Relaxed structures: I41/amd ScPO4(100) on R3m GeTe(11-20)

2 cells of ScPO4(100) on 3 of GeTe(11-20), with [001] along [2-201]; the film is strained by +4.6% and −2.2% in the plane and −0.9% along its normal. The learned potential PET-MAD placed the film on the substrate, for up to three pairs of terminations. DFT then relaxed up to 6 Å on each side of the interface, with the rest of the substrate held and the rest of the film rigid, and the same atoms of each slab alone.

The interface (33 Ge, 96 O, 24 P, 24 Sc and 33 Te atoms), relaxed in r2SCAN+rVV10:
210
Lattice="0.281 6.0019 0 -12.9585 0 0 0 0 56" pbc="T T F"
Te -8.854 2.761 7.267
Te -4.534 2.761 7.267
Te -0.215 2.761 7.267
Ge -8.939 0.068 7.536
Ge -4.619 0.068 7.536
Ge -0.3 0.068 7.536
Ge -10.879 2.937 9.147
Ge -6.559 2.937 9.147
Ge -2.24 2.937 9.147
Te -10.875 5.783 9.34
Te -6.555 5.783 9.34
Te -2.236 5.783 9.34
Te -8.817 2.795 11.533
Te -4.497 2.795 11.533
Te -0.178 2.795 11.533
Ge -8.726 0.078 11.613
Ge -4.406 0.078 11.613
Ge -0.087 0.078 11.613
Ge -10.677 2.988 13.597
Ge -6.358 2.988 13.597
Ge -2.038 2.988 13.597
Te -10.825 5.795 13.597
Te -6.506 5.795 13.597
Te -2.186 5.795 13.597
Te -8.806 2.794 15.685
Te -4.487 2.794 15.685
Te -0.167 2.794 15.685
Ge -8.377 5.989 15.685
Ge -4.057 5.989 15.685
Ge 0.262 5.989 15.685
Ge -10.677 2.988 17.774
Ge -6.358 2.988 17.774
Ge -2.038 2.988 17.774
Te -10.825 5.795 17.774
Te -6.506 5.795 17.774
Te -2.186 5.795 17.774
Te -8.806 2.794 19.862
Te -4.487 2.794 19.862
Te -0.167 2.794 19.862
Ge -8.377 5.989 19.862
Ge -4.057 5.989 19.862
Ge 0.262 5.989 19.862
Ge -10.677 2.988 21.95
Ge -6.358 2.988 21.95
Ge -2.038 2.988 21.95
Te -10.825 5.795 21.95
Te -6.506 5.795 21.95
Te -2.186 5.795 21.95
Ge -8.749 0.02 23.968
Ge -4.414 0.043 23.962
Ge -0.076 0.046 23.954
Te -8.814 2.802 24.052
Te -4.522 2.791 24.071
Te -0.193 2.794 24.06
Te -10.818 5.79 26.077
Te -6.636 5.814 26.1
Ge -10.76 2.971 26.153
Te -2.24 5.773 26.229
Ge -2.222 2.927 26.322
Ge -6.522 3.015 26.252
Ge -8.949 0.012 28.038
Ge 0.014 5.961 28.005
Ge -4.662 0.042 28.085
Te -0.261 2.673 28.268
Te -8.893 2.77 28.273
Te -4.484 2.836 28.254
O -7.475 0.12 30.129
O -10.385 5.639 30.147
O -3.853 5.678 30.146
O -1.042 0.114 30.182
P -10.653 0.627 31.305
P -4.162 0.664 31.326
O -11.805 1.648 31.29
O -5.36 1.619 31.329
O -2.989 1.679 31.312
Sc -0.875 2.054 31.314
Sc -10.472 3.725 31.346
Sc -4.015 3.688 31.334
O -12.506 4.131 31.306
O -8.38 4.113 31.338
O -6.035 4.117 31.263
O -1.917 4.084 31.294
P -7.198 5.123 31.286
P -0.738 5.1 31.323
O -9.466 1.63 31.372
Sc -7.395 2.033 31.363
O -7.438 0.089 32.509
O -1 0.08 32.526
O -10.415 5.656 32.525
O -3.895 5.656 32.499
O -7.294 2.625 33.381
O -0.811 2.632 33.378
O -10.554 3.139 33.381
O -4.086 3.13 33.381
Sc -7.402 0.622 34.569
Sc -0.919 0.632 34.568
O -9.416 1.146 34.559
O -5.306 1.149 34.564
O -2.94 1.143 34.56
O -11.782 1.156 34.563
P -10.585 2.139 34.558
P -4.11 2.135 34.561
P -7.263 3.623 34.561
P -0.784 3.624 34.559
O -12.547 4.61 34.569
O -8.43 4.619 34.559
O -6.065 4.606 34.562
O -1.957 4.614 34.566
Sc -10.454 5.13 34.571
Sc -3.967 5.13 34.572
O -7.29 2.64 35.745
O -0.811 2.64 35.745
O -10.558 3.121 35.746
O -4.079 3.121 35.746
O -7.463 0.12 36.634
O -0.984 0.12 36.634
O -10.387 5.641 36.633
O -3.908 5.641 36.633
P -10.647 0.628 37.814
P -4.168 0.628 37.814
O -11.815 1.623 37.815
O -9.453 1.612 37.816
O -5.335 1.623 37.815
O -2.974 1.612 37.816
Sc -7.355 2.125 37.815
Sc -0.875 2.125 37.815
Sc -10.5 3.631 37.816
Sc -4.02 3.631 37.816
O -12.515 4.139 37.815
O -8.397 4.149 37.815
O -6.036 4.139 37.815
O -1.918 4.149 37.815
P -7.203 5.133 37.815
P -0.724 5.133 37.815
O -7.459 0.12 38.995
O -0.98 0.12 38.995
O -10.389 5.641 38.995
O -3.91 5.641 38.995
O -7.288 2.639 39.883
O -0.809 2.639 39.883
O -10.563 3.121 39.884
O -4.083 3.121 39.884
Sc -7.401 0.63 41.066
Sc -0.921 0.63 41.066
O -11.777 1.148 41.065
O -9.416 1.138 41.065
O -5.298 1.148 41.065
O -2.936 1.138 41.065
P -10.583 2.132 41.065
P -4.104 2.132 41.065
P -7.267 3.629 41.064
P -0.788 3.629 41.064
O -12.552 4.613 41.065
O -8.435 4.624 41.064
O -6.073 4.613 41.065
O -1.955 4.624 41.064
Sc -10.454 5.126 41.065
Sc -3.975 5.126 41.065
O -7.29 2.64 42.245
O -0.811 2.64 42.245
O -10.558 3.121 42.245
O -4.079 3.121 42.245
O -7.463 0.12 43.134
O -0.984 0.12 43.134
O -10.387 5.641 43.133
O -3.908 5.641 43.133
P -10.644 0.618 44.316
P -4.164 0.618 44.316
O -11.809 1.615 44.309
O -9.445 1.598 44.321
O -5.33 1.615 44.309
O -2.966 1.598 44.321
Sc -7.345 2.154 44.322
Sc -0.866 2.154 44.322
Sc -10.506 3.605 44.322
Sc -4.027 3.605 44.322
O -12.521 4.146 44.309
O -6.042 4.146 44.309
O -8.406 4.162 44.321
O -1.927 4.162 44.321
P -7.208 5.142 44.316
P -0.728 5.142 44.316
O -7.446 0.137 45.497
O -0.966 0.137 45.497
O -10.405 5.625 45.497
O -3.926 5.625 45.497
O -7.267 2.711 46.366
O -0.788 2.711 46.366
O -10.582 3.047 46.367
O -4.102 3.047 46.367
Sc -7.367 0.788 47.485
Sc -0.887 0.788 47.485
Sc -10.482 4.962 47.484
Sc -4.003 4.962 47.484
O -9.394 1.127 47.65
O -2.915 1.127 47.65
P -10.577 2.117 47.647
P -4.098 2.117 47.647
P -7.271 3.64 47.646
P -0.792 3.64 47.646
O -8.452 4.634 47.649
O -1.973 4.634 47.649
O -11.738 1.064 47.668
O -5.259 1.064 47.668
O -12.589 4.694 47.666
O -6.11 4.694 47.666
O -7.268 2.588 48.727
O -0.789 2.588 48.727
O -10.582 3.171 48.728
O -4.103 3.171 48.728

The strained slab of I41/amd ScPO4(100) alone (96 O, 24 P and 24 Sc atoms), relaxed in r2SCAN+rVV10:
144
Lattice="0.281 6.0019 0 -12.9585 0 0 0 0 32" pbc="T T F"
O -7.481 0.214 6.708
O -1.002 0.214 6.708
O -10.351 5.64 6.709
O -3.871 5.64 6.708
P -10.647 0.688 7.796
P -4.168 0.688 7.796
O -11.836 1.667 7.795
O -9.491 1.747 7.775
O -5.357 1.667 7.796
O -3.012 1.747 7.775
O -8.34 4.107 7.774
O -1.861 4.107 7.774
O -12.475 4.186 7.796
O -5.996 4.187 7.796
P -7.185 5.166 7.795
P -0.706 5.166 7.795
Sc -7.382 2.006 7.944
Sc -0.903 2.006 7.944
Sc -10.45 3.848 7.944
Sc -3.971 3.848 7.944
O -7.479 0.094 9.073
O -1 0.094 9.073
O -10.353 5.76 9.073
O -3.873 5.76 9.073
O -7.295 2.668 9.94
O -0.816 2.668 9.94
O -10.537 3.186 9.94
O -4.058 3.186 9.94
Sc -7.397 0.655 11.125
Sc -0.918 0.655 11.125
O -11.777 1.207 11.118
O -9.41 1.192 11.127
O -5.298 1.207 11.118
O -2.931 1.192 11.127
P -10.578 2.189 11.121
P -4.099 2.189 11.12
P -7.255 3.666 11.12
P -0.776 3.666 11.12
O -12.535 4.648 11.118
O -6.056 4.648 11.118
O -8.423 4.663 11.127
O -1.944 4.663 11.127
Sc -10.436 5.199 11.125
Sc -3.957 5.199 11.125
O -7.282 2.687 12.306
O -0.803 2.687 12.306
O -10.551 3.168 12.306
O -4.072 3.168 12.306
O -7.456 0.167 13.195
O -0.976 0.167 13.195
O -10.38 5.687 13.194
O -3.9 5.687 13.194
P -10.64 0.674 14.375
P -4.16 0.674 14.375
O -11.807 1.67 14.375
O -9.445 1.659 14.376
O -5.328 1.67 14.375
O -2.966 1.659 14.376
Sc -7.347 2.172 14.376
Sc -0.868 2.172 14.376
Sc -10.492 3.678 14.377
Sc -4.013 3.678 14.377
O -12.507 4.186 14.376
O -8.39 4.195 14.376
O -6.028 4.186 14.376
O -1.91 4.195 14.376
P -7.195 5.18 14.376
P -0.716 5.18 14.376
O -7.452 0.167 15.556
O -0.972 0.167 15.556
O -10.381 5.688 15.556
O -3.902 5.688 15.556
O -7.28 2.686 16.444
O -0.801 2.686 16.444
O -10.555 3.168 16.445
O -4.075 3.168 16.445
Sc -7.393 0.677 17.626
Sc -0.913 0.677 17.626
O -11.77 1.194 17.626
O -9.408 1.185 17.625
O -5.29 1.194 17.626
O -2.929 1.185 17.625
P -10.576 2.179 17.625
P -4.096 2.179 17.625
P -7.26 3.675 17.625
P -0.78 3.675 17.625
O -12.544 4.659 17.626
O -8.427 4.671 17.625
O -6.065 4.659 17.626
O -1.948 4.671 17.625
Sc -10.446 5.173 17.626
Sc -3.967 5.173 17.626
O -7.282 2.687 18.806
O -0.803 2.687 18.806
O -10.551 3.168 18.806
O -4.072 3.168 18.806
O -7.456 0.167 19.694
O -0.976 0.167 19.694
O -10.38 5.687 19.694
O -3.9 5.687 19.694
P -10.636 0.665 20.877
P -4.157 0.665 20.877
O -9.437 1.645 20.882
O -2.958 1.645 20.882
O -11.801 1.662 20.87
O -5.322 1.662 20.87
Sc -7.337 2.201 20.883
Sc -0.858 2.201 20.883
Sc -10.498 3.651 20.883
Sc -4.019 3.651 20.883
O -12.514 4.193 20.87
O -8.399 4.209 20.882
O -6.034 4.193 20.87
O -1.919 4.209 20.882
P -7.2 5.189 20.877
P -0.721 5.189 20.877
O -7.438 0.183 22.058
O -0.959 0.183 22.058
O -10.397 5.671 22.058
O -3.918 5.671 22.058
O -7.26 2.758 22.926
O -0.78 2.758 22.926
O -10.574 3.094 22.928
O -4.095 3.094 22.928
Sc -7.359 0.835 24.046
Sc -0.88 0.835 24.046
Sc -10.474 5.009 24.044
Sc -3.995 5.009 24.044
O -11.73 1.111 24.229
O -5.251 1.111 24.229
O -9.386 1.174 24.21
O -2.907 1.174 24.21
P -10.57 2.164 24.207
P -4.09 2.164 24.207
P -7.263 3.687 24.207
P -0.784 3.687 24.207
O -12.582 4.741 24.226
O -8.444 4.681 24.21
O -6.102 4.741 24.226
O -1.965 4.681 24.21
O -7.26 2.634 25.288
O -0.781 2.634 25.288
O -10.575 3.218 25.288
O -4.095 3.218 25.288
